Relaxed crystal structures

Sc2Fe3Os (P63/mmc), relaxed in r2SCAN:
{"group": "P6_3/mmc", "cell": {"a": 4.988, "c": 8.411}, "sites": [["Sc", "4f", "1/3", "2/3", 0.0628], ["Os", "2a", 0, 0, 0], ["Fe", "6h", 0.8306, 0.6612, 0.25]]}

Lu2Fe3Si (P63/mmc), relaxed in PBE:
{"group": "P6_3/mmc", "cell": {"a": 5.105, "c": 8.151}, "sites": [["Lu", "4f", "1/3", "2/3", 0.0617], ["Si", "2a", 0, 0, 0], ["Fe", "6h", 0.8306, 0.6612, 0.25]]}

Y2Fe3Si (P63/mmc), relaxed in r2SCAN:
{"group": "P6_3/mmc", "cell": {"a": 5.209, "c": 8.479}, "sites": [["Y", "4f", "1/3", "2/3", 0.0615], ["Si", "2a", 0, 0, 0], ["Fe", "6h", 0.8308, 0.6616, 0.25]]}

W2Fe3Si (P63/mmc), relaxed in r2SCAN:
{"group": "P6_3/mmc", "cell": {"a": 4.73, "c": 7.829}, "sites": [["W", "4f", "1/3", "2/3", 0.0641], ["Si", "2a", 0, 0, 0], ["Fe", "6h", 0.8303, 0.6606, 0.25]]}

Lu2Fe3Ga (P63/mmc), relaxed in r2SCAN:
{"group": "P6_3/mmc", "cell": {"a": 5.166, "c": 8.453}, "sites": [["Lu", "4f", "1/3", "2/3", 0.064], ["Ga", "2a", 0, 0, 0], ["Fe", "6h", 0.8287, 0.6574, 0.25]]}
